Relaxed structures from a DFT study of interstitial O near the interface of amorphous HfO2 on amorphous InGaZn4O7

They can include metastable forms and reference structures, such as a clean host or a free molecule. Learned potentials proposed many of the starting structures, and made any amorphous part.

A periodic cell (Ga22Hf80In22O315Zn88), relaxed in HSE06:
527
Lattice="11 11 0 -11 11 0 0 0 26.5684" pbc="T T T"
O -6.613 8.608 0.125
O 4.39 8.606 0.125
O -0.049 7.108 0.54
O -0.055 18.107 0.545
O 2.949 6.472 0.652
O 2.939 17.475 0.653
In 1.479 2.503 0.845
In 1.488 13.504 0.835
O -4.228 8.957 0.91
O 6.78 8.954 0.9
O -1.282 9.492 0.874
O -1.281 20.488 0.876
Zn 0.164 21.779 1.045
Zn -3.65 7.096 1.1
Zn 0.165 10.78 1.051
Zn -3.653 18.087 1.099
O -4.824 5.541 1.305
O -4.827 16.533 1.314
Zn -8.141 8.366 1.435
Zn 2.863 8.362 1.434
Zn -5.086 12.777 1.41
Zn 5.925 12.772 1.396
O 1.287 15.46 1.449
O 1.294 4.464 1.461
O -9.133 9.965 1.488
O 1.865 9.957 1.499
O -5.836 10.968 1.506
O 5.171 10.963 1.508
In -3.014 10.496 1.561
In 7.991 10.493 1.563
O -0.117 1.571 2.016
Zn 4.428 6.025 1.962
O -0.116 12.576 2.015
Zn 4.434 17.036 1.953
Zn -0.816 7.92 2.171
Zn -7.673 11.065 2.157
Zn 3.332 11.056 2.155
Zn -0.826 18.912 2.176
O -3.163 12.418 2.278
O 7.839 12.412 2.29
Zn -5.464 9.146 2.496
Zn 5.544 9.14 2.487
O -8.362 12.869 2.469
O 2.647 12.862 2.451
O -5.579 14.208 2.587
O 5.44 14.205 2.571
O -2.075 4.11 2.656
Zn -4.057 4.36 2.672
O -2.093 15.108 2.683
Zn -4.072 15.358 2.698
Ga -1.679 2.349 2.751
O -2.551 7.229 2.771
Ga -1.682 13.348 2.757
O -2.562 18.225 2.778
O -6.77 7.807 2.866
O 4.24 7.804 2.867
Zn 1.499 5.168 3.201
Zn 1.499 16.168 3.186
O 3.476 5.416 3.612
O -3.942 9.944 3.566
O 7.059 9.938 3.561
O 3.48 16.404 3.578
Zn 1.002 1.848 3.717
O 0.138 6.503 3.651
Zn 1.007 12.837 3.705
In -7.242 14.203 3.73
In 3.766 14.205 3.701
O 0.13 17.494 3.654
O -0.727 9.166 3.914
O -0.737 20.162 3.918
O -7.004 10.59 4.011
O 4 10.579 4.01
In -1.921 5.685 4.1
In -1.939 16.688 4.117
O 1.752 3.528 4.431
Zn -2.776 8.646 4.392
Zn 8.222 8.646 4.401
Zn -5.204 11.208 4.407
Zn 5.802 11.225 4.376
O 1.755 14.517 4.408
O -1.02 1.878 4.49
O -1.025 12.872 4.494
O -3.867 4.869 4.588
Ga 3.645 7.05 4.59
O 2.206 8.344 4.589
O -3.892 15.873 4.62
Ga 3.613 18.038 4.584
O 2.192 19.366 4.563
Zn -0.854 10.936 4.723
Zn 10.145 10.939 4.715
Ga 0.417 7.948 4.766
Ga 0.414 18.944 4.764
O -5.966 13.074 5.045
O 5.042 13.076 5.017
O -9.714 11.307 5.093
O 1.293 11.299 5.088
Ga -8.257 10.035 5.159
Ga 2.753 10.025 5.166
Zn -4.619 14.364 5.495
Zn 6.405 14.357 5.462
O -2.693 7.182 5.65
O -5.943 7.383 5.677
O 5.074 7.391 5.69
O -2.696 18.184 5.665
O -0.923 4.954 5.843
Zn 1.076 4.676 5.91
Zn 1.058 15.673 5.868
O -0.94 15.953 5.854
Zn -4.446 6.154 6.025
Zn -1.404 3.058 6.087
O -2.074 10.431 6.13
O 8.917 10.438 6.118
Zn -1.417 14.051 6.093
Zn -4.454 17.145 6.077
O 2.391 17.099 6.148
O 2.397 6.082 6.278
O -4.979 10.835 6.394
O 6.036 10.855 6.369
O 0.099 7.936 6.57
Ga 1.215 12.347 6.638
O 0.111 18.935 6.572
Ga 1.211 1.336 6.655
Zn 5.385 8.993 6.737
O -3.216 13.42 6.74
O 7.801 13.43 6.728
Zn -5.662 8.949 6.798
Zn -6.305 12.302 6.776
Zn 4.701 12.314 6.751
O 5.432 15.529 6.839
O 0.488 2.981 6.923
O -7.716 9.499 6.877
O 3.318 9.499 6.876
Ga -3.307 11.505 6.95
O 0.486 13.988 6.9
O -5.613 15.524 6.897
Ga 7.698 11.523 6.953
In -1.501 6.564 7.301
Zn 3.76 16.325 7.31
In -1.509 17.562 7.318
Zn -0.812 20.567 7.347
Zn -0.791 9.574 7.372
O -8.123 12.12 7.408
O 2.882 12.123 7.392
Zn 3.727 5.3 7.492
Zn 2.039 18.705 7.492
Zn 1.998 7.651 7.557
O 0.153 0.273 7.723
O 0.163 11.294 7.721
O -3.305 5.53 7.974
O -3.33 16.521 7.991
O 6.363 8.338 8.343
O -4.667 8.356 8.389
In -4.394 14.662 8.422
In 6.629 14.688 8.4
Ga -8.318 10.454 8.486
Ga 2.687 10.46 8.454
O -5.735 13.028 8.506
O 5.287 13.057 8.459
O 3.58 17.924 8.631
Zn 0.667 3.886 8.715
O -0.279 5.58 8.717
Zn 0.718 14.908 8.684
O 2.694 15.149 8.738
O -0.282 16.576 8.73
O -1.613 19.399 8.731
O -1.588 8.399 8.751
O 1.487 9.093 8.842
O -3.283 11.275 8.759
O 7.714 11.28 8.759
O 2.633 4.147 8.898
O 3.502 6.89 8.858
O 1.499 20.072 8.874
Zn -7.655 13.356 9.211
Zn 3.366 13.369 9.182
Ga 0.271 0.922 9.449
Zn 4.652 8.348 9.432
Ga 0.296 11.946 9.445
In -4.184 6.524 9.56
Zn -6.383 8.338 9.612
O 4.22 10.242 9.577
O -6.787 10.256 9.616
Zn -5.239 11.538 9.626
In -4.228 17.46 9.6
Zn 5.709 11.633 9.69
O -0.285 2.593 9.812
In -3.261 9.373 9.816
In 7.685 9.37 9.787
O -8.931 11.784 9.832
O 2.097 11.783 9.834
O -0.22 13.628 9.807
O -5.627 15.911 10.03
O 5.449 15.946 10.004
In 3.431 16.581 10.217
In -0.043 8.958 10.293
In -0.091 19.943 10.252
Ga -0.685 5.935 10.447
O -0.844 10.912 10.386
O 10.131 10.88 10.383
Zn -2.714 12.376 10.439
Zn 8.267 12.367 10.421
O -3.614 14.137 10.401
O 7.385 14.138 10.393
In 3.322 5.505 10.451
Ga -0.706 16.902 10.46
O 6.068 7.981 10.836
O -2.526 6.138 10.856
O -4.747 8.051 10.892
O -2.555 17.12 10.88
O 0.559 7.135 11.048
O 4.21 13.002 10.981
O -6.911 13.107 11.043
O -4.056 11.019 11.104
O 6.905 10.999 11.099
O 0.447 18.166 11.098
Zn -5.417 14.364 11.359
Zn 5.579 14.391 11.353
O -7.253 7.306 11.478
O -1.994 8.898 11.491
In 3.358 10.913 11.498
In -7.669 10.998 11.54
O -2.094 19.889 11.481
Zn -2.551 4.289 11.603
Zn -2.563 15.267 11.644
O 2.45 15.3 11.569
O -0.555 4.569 11.701
O -0.574 15.571 11.741
Zn -0.22 2.638 11.77
Zn -0.17 13.666 11.763
O 1.61 9.8 11.933
O -9.401 9.869 11.977
O 2.309 4.611 12.075
O 3.724 6.897 12.085
Zn 2.028 18.958 12.104
Zn 2.064 7.942 12.167
Zn 9.426 10.634 12.227
Zn -1.542 10.661 12.239
O -1.882 12.644 12.297
O 9.086 12.619 12.279
Zn 2.865 13.513 12.428
Zn -8.238 13.684 12.413
Zn -2.722 7.419 12.502
Ga 5.194 7.93 12.538
Ga -5.83 8.005 12.509
Zn -2.673 18.386 12.532
O 4.721 9.704 12.58
O -6.256 9.797 12.604
O 2.202 16.222 12.649
Zn -4.601 10.829 12.946
Zn 6.36 10.797 12.941
O 1.024 1.869 12.995
O 1.052 12.836 12.975
Zn 0.567 5.452 13.069
O -5.85 15.034 13.166
O 5.131 15.027 13.178
Zn 0.318 16.619 13.214
O -4.5 7.036 13.385
O 6.567 7.049 13.421
O 3.79 11.915 13.428
O -2.816 4.119 13.53
O -7.273 11.987 13.454
Zn 3.487 5.133 13.621
O -2.822 15.131 13.571
Zn -9.945 10.892 13.7
Zn 1.051 10.866 13.692
O 1.375 7.132 13.777
O -4.44 12.648 13.791
O 6.548 12.629 13.806
Ga 8.272 13.294 13.84
O 1.387 18.328 13.799
Zn -4.489 5.109 13.928
O -1.491 6.691 13.876
O -0.797 9.998 13.889
Ga -2.709 13.303 13.865
O -1.398 17.669 13.891
O -0.825 21.039 13.892
Zn 3.577 15.959 14.011
Zn -4.509 16.105 13.981
Zn -0.276 8.132 14.321
O -3.836 9.595 14.274
O 7.124 9.624 14.318
O 2.958 3.232 14.418
O 2.952 14.114 14.398
Zn -0.283 19.22 14.372
O -0.081 4.297 14.64
O -6.527 8.16 14.642
Zn 4.084 10.235 14.608
Zn -6.923 10.305 14.597
Hf 4.829 13.199 14.734
Hf -6.185 13.27 14.675
O -0.137 15.259 14.714
O 4.507 8.208 14.756
O 2.184 9.741 14.895
Hf 1.133 2.728 14.995
O -8.797 9.828 14.971
Hf 1.096 13.691 14.989
O -1.697 12.552 15.199
O 9.27 12.552 15.182
Hf -1.738 5.288 15.338
O 3.09 5.778 15.44
Hf 2.557 7.728 15.429
Hf -2.269 10.34 15.375
Hf 8.711 10.37 15.384
Hf -1.753 16.279 15.415
Hf 2.555 18.778 15.421
Hf -4.51 7.863 15.493
Hf 6.49 7.87 15.537
O -3.758 5.911 15.585
O -10.08 11.915 15.641
O 0.955 11.861 15.598
O 2.99 16.801 15.624
O -3.75 16.919 15.626
O -6.229 11.726 16.012
O 4.76 11.668 16.038
O -5.898 14.798 16.041
O 5.03 14.79 16.042
O -2.555 8.363 16.112
O -2.523 19.355 16.084
O -2.831 3.793 16.226
O 0.623 7.973 16.153
O 0.622 19.016 16.184
O -2.826 14.781 16.261
O -3.478 11.477 16.539
O -0.777 10.012 16.633
O 7.52 11.491 16.575
O -0.797 21.044 16.644
O 1.823 3.346 16.822
O 1.804 14.301 16.807
O -5.179 9.13 16.946
Hf -9.725 10.316 16.885
Hf 1.287 10.28 16.869
O -5.611 6.585 17.016
O 5.361 6.567 17.03
O 5.88 9.099 17.04
Hf 3.378 4.652 17.119
O -1.2 6.048 17.12
O -8.117 8.77 17.225
O 2.882 8.772 17.199
Hf -2.289 13.074 17.241
Hf 8.727 13.104 17.216
O -1.188 17.056 17.175
Hf 3.33 15.633 17.258
Hf -4.423 4.731 17.365
Hf -4.429 15.724 17.395
Hf -0.93 8.05 17.463
Hf -0.933 19.075 17.471
Hf -5.166 11.087 17.657
Hf 5.846 11.065 17.703
O -0.764 3.534 18.041
O -9.068 11.722 18.099
O 1.918 11.699 18.08
O -0.774 14.518 18.073
Hf -6.522 7.938 18.18
Hf 4.453 7.923 18.199
O -0.876 1.062 18.316
O 2.962 6.231 18.326
O -0.861 12.041 18.299
O -3.777 13.868 18.342
O 7.227 13.852 18.32
O 3.01 17.249 18.443
Hf 0.889 2.322 18.518
Hf 0.883 13.303 18.514
O 4.891 15.249 18.526
O -6.138 15.259 18.503
O 0.303 9.397 18.648
O -3.336 5.798 18.731
O 0.279 20.423 18.663
O -3.34 16.814 18.762
O -2.276 8.665 18.917
O -2.283 19.669 18.92
O -6.24 9.876 18.969
O 4.709 9.874 18.981
O -3.51 11.302 18.994
O 7.469 11.26 19.038
O 2.297 3.8 19.233
Hf -1.466 5.1 19.188
O -5.93 12.484 19.207
O 5.078 12.477 19.225
O 2.32 14.815 19.19
Hf -1.472 16.095 19.212
O 0.289 6.859 19.338
O 0.328 17.888 19.382
Hf -1.654 10.603 19.569
Hf 9.352 10.605 19.573
O -5.381 7.431 19.847
O 5.617 7.421 19.841
Hf 1.83 5.673 20.092
Hf -6.837 14.222 20.092
Hf 4.18 14.217 20.119
Hf 1.832 16.681 20.145
Hf -3.355 7.695 20.309
Hf 7.645 7.681 20.3
Hf -3.813 12.978 20.322
Hf 7.194 12.972 20.315
O -2.36 3.616 20.365
Hf 1.05 8.762 20.372
O -2.371 14.63 20.391
Hf 1.042 19.757 20.381
O 0.613 1.993 20.521
O 0.618 12.999 20.518
O 2.738 7.567 20.631
O -8.615 10.298 20.56
O 2.378 10.306 20.574
Hf -6.66 10.961 20.553
Hf 4.338 10.957 20.572
O -0.077 4.672 20.728
O -0.073 15.67 20.737
O 2.707 18.561 20.746
O -2.031 12.119 20.842
O -2.039 6.394 20.927
O 8.965 12.109 20.856
O -2.024 17.401 20.934
O -0.139 10.334 21.052
O -5.124 14.403 21.109
O 5.892 14.398 21.116
O -0.139 21.331 21.064
O 3.56 4.993 21.191
O -7.683 12.653 21.181
O 3.317 12.657 21.186
O 3.546 15.949 21.226
O -2.659 9.511 21.282
O 8.341 9.502 21.295
O -4.856 11.508 21.423
O 6.142 11.509 21.442
Hf -1.005 2.725 21.572
Hf -1.003 13.728 21.574
Hf -6.318 7.384 21.689
Hf 4.678 7.372 21.675
Hf -9.434 11.702 21.834
Hf 1.563 11.71 21.842
O -6.303 9.442 21.901
O 4.699 9.432 21.904
O -0.059 7.975 22.059
O -0.055 18.972 22.074
O -4.3 7.991 22.17
O 6.696 7.973 22.162
O 1.39 5.93 22.31
O 1.382 16.901 22.344
Hf -0.791 5.884 22.457
Hf -0.798 16.89 22.48
O -5.247 5.881 22.636
O 5.731 5.875 22.649
Hf -4.425 10.042 22.725
Hf 6.586 10.027 22.717
O -3.167 13.519 22.666
O 7.847 13.53 22.67
Hf -1.124 9.854 22.849
O -0.165 1.155 22.943
O -0.176 12.142 22.946
Hf -1.127 20.848 22.853
O 1.736 3.26 22.977
O -9.383 9.718 23.005
O 1.605 9.713 23.004
O 1.704 14.216 22.955
Hf -4.471 15.059 22.966
Hf 6.535 15.063 22.974
Hf 2.954 4.684 23.142
O -0.706 3.936 23.191
O -0.722 14.932 23.198
Hf 2.924 15.636 23.167
O -2.728 5.481 23.438
O 3.55 7.255 23.36
O -2.738 16.482 23.43
O 3.572 18.261 23.382
Hf 1.547 18.7 23.443
Hf 1.523 7.7 23.454
O -2.727 10.876 23.558
O 8.273 10.871 23.564
O -6.385 14.478 23.631
O 4.612 14.469 23.628
O -2.168 8.261 23.783
O -8.65 11.986 23.777
O 2.367 11.968 23.774
O -2.172 19.254 23.785
Hf -3.896 7.072 24.095
Hf -3.902 18.067 24.099
O -5.277 11.583 24.223
O 5.723 11.583 24.236
Hf 0.538 2.463 24.486
O -0.045 6.717 24.469
O -4.945 8.885 24.503
O 6.052 8.881 24.499
Hf 0.518 13.454 24.494
O -0.039 17.72 24.474
Hf -3.257 12.497 24.647
Hf 7.754 12.5 24.646
O -0.227 9.665 24.74
O -0.231 20.667 24.742
Hf -6.951 12.876 24.846
Hf 4.06 12.863 24.847
Zn -1.866 4.131 24.886
O 2.453 5.666 24.866
Zn -1.875 15.129 24.895
O 2.456 16.66 24.87
Hf -9.168 10.423 24.992
Hf 1.834 10.422 24.992
O -3.827 14.57 24.96
O 7.172 14.566 24.963
O -1.464 2.095 25.101
O -1.473 13.088 25.109
O -5.408 6.112 25.25
O 5.587 6.113 25.257
O 2.146 8.406 25.268
O 2.142 19.403 25.265
Hf -7.101 7.149 25.475
Hf 3.896 7.153 25.469
O 2.396 2.894 25.595
Hf -1.152 8.089 25.637
O 2.388 13.897 25.569
Hf -1.15 19.087 25.638
O -0.017 4.1 25.73
O -7.34 11.015 25.742
O -0.024 15.101 25.726
O 3.659 11.012 25.756
O -2.81 6.992 25.903
O -2.808 17.982 25.903
O 0.816 0.875 26.043
O 0.817 11.874 26.044
Hf -5.448 10.173 26.061
Hf 5.557 10.171 26.06
O -3.725 11.377 26.307
O 7.276 11.387 26.315
Zn -5.102 15.391 26.257
Zn 5.897 15.392 26.255
Hf 1.086 5.629 26.4
O -5.892 13.588 26.364
O 5.097 13.594 26.367
Hf 1.08 16.634 26.394
